Relaxed structures from a DFT study of BO adsorbed on Si-terminated NiSi2(111)

They can include metastable forms and reference structures, such as a clean host or a free molecule. Learned potentials proposed many of the starting structures, and made any amorphous part.

A slab (BNi36OSi72), relaxed in rev-vdW-DF2 with the first 54 atoms held:
110
Lattice="11.5344 0 0 -5.7672 9.9891 0 0 0 27.5" pbc="T T F"
Si 0 2.22 6
Si 3.845 2.22 6
Si 7.69 2.22 6
Si -1.922 5.55 6
Si 1.922 5.55 6
Si 5.767 5.55 6
Si -3.845 8.879 6
Si 0 8.879 6
Si 3.845 8.879 6
Ni 1.922 1.11 6.785
Ni 5.767 1.11 6.785
Ni 9.612 1.11 6.785
Ni 0 4.44 6.785
Ni 3.845 4.44 6.785
Ni 7.69 4.44 6.785
Ni -1.922 7.769 6.785
Ni 1.922 7.769 6.785
Ni 5.767 7.769 6.785
Si 0 0 7.57
Si 3.845 0 7.57
Si 7.69 0 7.57
Si -1.922 3.33 7.57
Si 1.922 3.33 7.57
Si 5.767 3.33 7.57
Si -3.845 6.659 7.57
Si 0 6.659 7.57
Si 3.845 6.659 7.57
Si 1.922 1.11 9.139
Si 5.767 1.11 9.139
Si 9.612 1.11 9.139
Si 0 4.44 9.139
Si 3.845 4.44 9.139
Si 7.69 4.44 9.139
Si -1.922 7.769 9.139
Si 1.922 7.769 9.139
Si 5.767 7.769 9.139
Ni 0 0 9.924
Ni 3.845 0 9.924
Ni 7.69 0 9.924
Ni -1.922 3.33 9.924
Ni 1.922 3.33 9.924
Ni 5.767 3.33 9.924
Ni -3.845 6.659 9.924
Ni 0 6.659 9.924
Ni 3.845 6.659 9.924
Si 0 2.22 10.709
Si 3.845 2.22 10.709
Si 7.69 2.22 10.709
Si -1.922 5.55 10.709
Si 1.922 5.55 10.709
Si 5.767 5.55 10.709
Si -3.845 8.879 10.709
Si 0 8.879 10.709
Si 3.845 8.879 10.709
Si -1.893 3.317 12.281
Si 1.958 3.316 12.281
Si 5.799 3.287 12.271
Si -3.8 6.634 12.269
Si 0.031 6.64 12.284
Si 3.863 6.634 12.269
Si -5.736 9.986 12.274
Si -1.871 9.979 12.274
Si 1.934 9.978 12.272
Ni 5.801 5.485 13.024
Ni -3.774 8.878 13.033
Ni 3.841 8.878 13.031
Ni 0.035 2.211 13.052
Ni 3.879 2.198 13.083
Ni 7.725 2.198 13.082
Ni -1.891 5.536 13.075
Ni 1.959 5.535 13.075
Ni 0.034 8.851 13.093
Si 5.799 7.746 13.604
Si 1.953 1.093 13.874
Si 5.803 1.084 13.886
Si 9.656 1.094 13.873
Si 0.037 4.425 13.875
Si 3.881 4.416 13.874
Si 7.728 4.418 13.87
Si -1.885 7.744 13.892
Si 1.958 7.745 13.894
Si 0.056 2.228 15.443
Si 5.824 5.516 15.399
Si -3.754 8.866 15.425
Si 3.872 8.862 15.423
Si 3.898 2.202 15.474
Si 7.751 2.202 15.474
Si -1.87 5.521 15.478
Si 1.985 5.52 15.478
Si 0.057 8.829 15.491
Ni 5.826 7.778 15.793
Ni 1.96 1.086 16.184
Ni 5.826 1.071 16.188
Ni 9.69 1.084 16.185
Ni 0.057 4.42 16.176
Ni 3.918 4.437 16.187
Ni 7.732 4.436 16.182
Ni -1.899 7.726 16.216
Ni 2.015 7.724 16.218
Si -1.874 3.309 16.918
Si 1.983 3.311 16.919
Si 5.823 3.306 16.918
Si 0.056 6.636 16.924
Si 5.823 9.886 16.916
Si -1.887 9.959 16.924
Si 2 9.958 16.922
Si 4.059 6.678 17.037
Si 7.586 6.677 17.031
B 5.825 7.665 17.821
O 5.823 8.936 18.371

A slab (BNi36OSi72), relaxed in rev-vdW-DF2 with the first 54 atoms held:
110
Lattice="11.5344 0 0 -5.7672 9.9891 0 0 0 27.5" pbc="T T F"
Si 0 2.22 6
Si 3.845 2.22 6
Si 7.69 2.22 6
Si -1.922 5.55 6
Si 1.922 5.55 6
Si 5.767 5.55 6
Si -3.845 8.879 6
Si 0 8.879 6
Si 3.845 8.879 6
Ni 1.922 1.11 6.785
Ni 5.767 1.11 6.785
Ni 9.612 1.11 6.785
Ni 0 4.44 6.785
Ni 3.845 4.44 6.785
Ni 7.69 4.44 6.785
Ni -1.922 7.769 6.785
Ni 1.922 7.769 6.785
Ni 5.767 7.769 6.785
Si 0 0 7.57
Si 3.845 0 7.57
Si 7.69 0 7.57
Si -1.922 3.33 7.57
Si 1.922 3.33 7.57
Si 5.767 3.33 7.57
Si -3.845 6.659 7.57
Si 0 6.659 7.57
Si 3.845 6.659 7.57
Si 1.922 1.11 9.139
Si 5.767 1.11 9.139
Si 9.612 1.11 9.139
Si 0 4.44 9.139
Si 3.845 4.44 9.139
Si 7.69 4.44 9.139
Si -1.922 7.769 9.139
Si 1.922 7.769 9.139
Si 5.767 7.769 9.139
Ni 0 0 9.924
Ni 3.845 0 9.924
Ni 7.69 0 9.924
Ni -1.922 3.33 9.924
Ni 1.922 3.33 9.924
Ni 5.767 3.33 9.924
Ni -3.845 6.659 9.924
Ni 0 6.659 9.924
Ni 3.845 6.659 9.924
Si 0 2.22 10.709
Si 3.845 2.22 10.709
Si 7.69 2.22 10.709
Si -1.922 5.55 10.709
Si 1.922 5.55 10.709
Si 5.767 5.55 10.709
Si -3.845 8.879 10.709
Si 0 8.879 10.709
Si 3.845 8.879 10.709
Si -1.889 3.312 12.274
Si 1.956 3.31 12.276
Si 5.801 3.312 12.274
Si -3.811 6.64 12.277
Si 0.032 6.639 12.274
Si 3.88 6.638 12.274
Si -5.732 9.969 12.274
Si -1.89 9.969 12.274
Si 1.956 9.97 12.263
Ni 0.032 2.197 13.061
Ni 3.884 2.197 13.06
Ni 7.725 2.192 13.056
Ni -1.887 5.529 13.069
Ni 1.958 5.533 13.061
Ni 5.804 5.529 13.069
Ni -3.808 8.857 13.069
Ni 0.042 8.862 13.056
Ni 3.875 8.862 13.055
Si 7.729 4.411 13.836
Si -1.878 7.75 13.835
Si 5.8 7.75 13.834
Si 1.961 1.093 13.854
Si 5.806 1.087 13.854
Si 9.649 1.087 13.854
Si 0.043 4.415 13.853
Si 3.879 4.415 13.854
Si 1.961 7.748 13.854
Si 0.052 2.184 15.445
Si 3.905 2.185 15.446
Si 7.745 2.186 15.434
Si 1.979 5.523 15.445
Si 0.057 8.848 15.434
Si 3.898 8.849 15.433
Si -1.856 5.511 15.463
Si 5.814 5.511 15.465
Si -3.788 8.858 15.465
Ni 7.747 4.394 16.122
Ni -1.854 7.743 16.122
Ni 5.81 7.745 16.12
Ni 1.979 1.087 16.164
Ni 5.826 1.076 16.163
Ni 9.665 1.076 16.163
Ni 0.065 4.402 16.162
Ni 3.893 4.402 16.164
Ni 1.978 7.74 16.163
Si -1.876 3.301 16.895
Si 1.978 3.298 16.878
Si 5.832 3.301 16.897
Si -3.788 6.627 16.87
Si 0.048 6.634 16.895
Si 3.907 6.635 16.897
Si -5.715 9.947 16.897
Si -1.865 9.947 16.897
Si 1.977 9.957 16.868
B -3.806 6.64 18.846
O -3.816 6.648 20.062

A slab (BNi36OSi72), relaxed in rev-vdW-DF2 with the first 54 atoms held:
110
Lattice="11.5344 0 0 -5.7672 9.9891 0 0 0 27.5" pbc="T T F"
Si 0 2.22 6
Si 3.845 2.22 6
Si 7.69 2.22 6
Si -1.922 5.55 6
Si 1.922 5.55 6
Si 5.767 5.55 6
Si -3.845 8.879 6
Si 0 8.879 6
Si 3.845 8.879 6
Ni 1.922 1.11 6.785
Ni 5.767 1.11 6.785
Ni 9.612 1.11 6.785
Ni 0 4.44 6.785
Ni 3.845 4.44 6.785
Ni 7.69 4.44 6.785
Ni -1.922 7.769 6.785
Ni 1.922 7.769 6.785
Ni 5.767 7.769 6.785
Si 0 0 7.57
Si 3.845 0 7.57
Si 7.69 0 7.57
Si -1.922 3.33 7.57
Si 1.922 3.33 7.57
Si 5.767 3.33 7.57
Si -3.845 6.659 7.57
Si 0 6.659 7.57
Si 3.845 6.659 7.57
Si 1.922 1.11 9.139
Si 5.767 1.11 9.139
Si 9.612 1.11 9.139
Si 0 4.44 9.139
Si 3.845 4.44 9.139
Si 7.69 4.44 9.139
Si -1.922 7.769 9.139
Si 1.922 7.769 9.139
Si 5.767 7.769 9.139
Ni 0 0 9.924
Ni 3.845 0 9.924
Ni 7.69 0 9.924
Ni -1.922 3.33 9.924
Ni 1.922 3.33 9.924
Ni 5.767 3.33 9.924
Ni -3.845 6.659 9.924
Ni 0 6.659 9.924
Ni 3.845 6.659 9.924
Si 0 2.22 10.709
Si 3.845 2.22 10.709
Si 7.69 2.22 10.709
Si -1.922 5.55 10.709
Si 1.922 5.55 10.709
Si 5.767 5.55 10.709
Si -3.845 8.879 10.709
Si 0 8.879 10.709
Si 3.845 8.879 10.709
Si -1.892 3.314 12.277
Si 1.951 3.301 12.276
Si 5.803 3.314 12.273
Si 0.025 6.648 12.273
Si 3.875 6.639 12.271
Si -3.82 6.656 12.274
Si -5.733 9.956 12.275
Si -1.887 9.969 12.273
Si 1.957 9.971 12.274
Ni 0.031 2.173 13.05
Ni 3.883 2.197 13.047
Ni 7.727 2.201 13.06
Ni -1.908 5.549 13.051
Ni 1.954 5.533 13.054
Ni 5.8 5.538 13.062
Ni 3.874 8.846 13.068
Ni -3.8 8.872 13.096
Ni 0.037 8.861 13.063
Si 0.019 4.41 13.762
Si 3.88 4.415 13.838
Si 1.966 1.104 13.894
Si 5.805 1.093 13.853
Si 9.644 1.076 13.854
Si 7.722 4.422 13.854
Si 1.954 7.743 13.861
Si -1.879 7.752 13.888
Si 5.807 7.754 13.869
Si 0.046 2.148 15.443
Si 3.928 2.17 15.428
Si 7.75 2.193 15.439
Si -1.876 5.533 15.441
Si 1.962 5.516 15.421
Si 5.807 5.523 15.444
Si 0.057 8.876 15.443
Si 3.889 8.821 15.454
Si -3.768 8.858 15.486
Ni 0.014 4.359 16.029
Ni 3.881 4.395 16.133
Ni 1.994 1.109 16.223
Ni 5.839 1.091 16.164
Ni 9.658 1.051 16.16
Ni 7.734 4.416 16.16
Ni -1.837 7.735 16.214
Ni 1.951 7.71 16.167
Ni 5.832 7.743 16.173
Si -1.884 3.281 16.908
Si 5.805 3.309 16.886
Si -3.783 6.628 16.909
Si 3.893 6.615 16.91
Si 1.972 9.936 16.892
Si -5.708 9.964 16.91
Si -1.852 9.968 16.928
Si 1.973 3.334 16.959
Si 0.048 6.635 17.053
B 0.523 4.863 17.884
O 1.442 4.111 18.494

A slab (BNi36OSi72), relaxed in rev-vdW-DF2 with the first 54 atoms held:
110
Lattice="11.5344 0 0 -5.7672 9.9891 0 0 0 27.5" pbc="T T F"
Si 0 2.22 6
Si 3.845 2.22 6
Si 7.69 2.22 6
Si -1.922 5.55 6
Si 1.922 5.55 6
Si 5.767 5.55 6
Si -3.845 8.879 6
Si 0 8.879 6
Si 3.845 8.879 6
Ni 1.922 1.11 6.785
Ni 5.767 1.11 6.785
Ni 9.612 1.11 6.785
Ni 0 4.44 6.785
Ni 3.845 4.44 6.785
Ni 7.69 4.44 6.785
Ni -1.922 7.769 6.785
Ni 1.922 7.769 6.785
Ni 5.767 7.769 6.785
Si 0 0 7.57
Si 3.845 0 7.57
Si 7.69 0 7.57
Si -1.922 3.33 7.57
Si 1.922 3.33 7.57
Si 5.767 3.33 7.57
Si -3.845 6.659 7.57
Si 0 6.659 7.57
Si 3.845 6.659 7.57
Si 1.922 1.11 9.139
Si 5.767 1.11 9.139
Si 9.612 1.11 9.139
Si 0 4.44 9.139
Si 3.845 4.44 9.139
Si 7.69 4.44 9.139
Si -1.922 7.769 9.139
Si 1.922 7.769 9.139
Si 5.767 7.769 9.139
Ni 0 0 9.924
Ni 3.845 0 9.924
Ni 7.69 0 9.924
Ni -1.922 3.33 9.924
Ni 1.922 3.33 9.924
Ni 5.767 3.33 9.924
Ni -3.845 6.659 9.924
Ni 0 6.659 9.924
Ni 3.845 6.659 9.924
Si 0 2.22 10.709
Si 3.845 2.22 10.709
Si 7.69 2.22 10.709
Si -1.922 5.55 10.709
Si 1.922 5.55 10.709
Si 5.767 5.55 10.709
Si -3.845 8.879 10.709
Si 0 8.879 10.709
Si 3.845 8.879 10.709
Si -1.889 3.311 12.276
Si 1.956 3.312 12.274
Si 5.8 3.312 12.274
Si -3.813 6.64 12.274
Si 0.034 6.639 12.274
Si 3.878 6.64 12.277
Si -5.736 9.969 12.274
Si -1.889 9.97 12.263
Si 1.957 9.97 12.274
Ni 0.039 2.197 13.06
Ni 3.88 2.192 13.056
Ni 7.721 2.197 13.061
Ni -1.887 5.534 13.061
Ni 1.959 5.529 13.069
Ni 5.803 5.529 13.069
Ni -3.803 8.863 13.056
Ni 0.03 8.862 13.055
Ni 3.881 8.857 13.069
Si 3.883 4.411 13.836
Si 1.954 7.751 13.834
Si 5.811 7.75 13.836
Si 1.961 1.088 13.854
Si 5.804 1.087 13.854
Si 9.65 1.093 13.854
Si 0.034 4.415 13.854
Si 7.732 4.415 13.853
Si -1.885 7.749 13.854
Si 0.06 2.185 15.446
Si 3.9 2.187 15.434
Si 7.741 2.184 15.445
Si -1.866 5.523 15.445
Si -3.788 8.848 15.434
Si 0.052 8.849 15.433
Si 1.968 5.512 15.465
Si 5.834 5.511 15.463
Si 3.901 8.858 15.465
Ni 3.901 4.395 16.123
Ni 1.964 7.745 16.119
Ni 5.835 7.743 16.122
Ni 1.98 1.077 16.163
Ni 5.82 1.077 16.163
Ni 9.668 1.087 16.164
Ni 0.048 4.403 16.164
Ni 7.754 4.402 16.162
Ni -1.868 7.74 16.163
Si -1.867 3.298 16.878
Si 1.987 3.302 16.897
Si 5.813 3.301 16.895
Si -3.797 6.634 16.895
Si 0.061 6.635 16.897
Si 3.9 6.628 16.87
Si -5.711 9.947 16.897
Si 1.974 9.948 16.897
Si -1.868 9.958 16.868
B 3.873 6.654 18.847
O 3.856 6.675 20.062
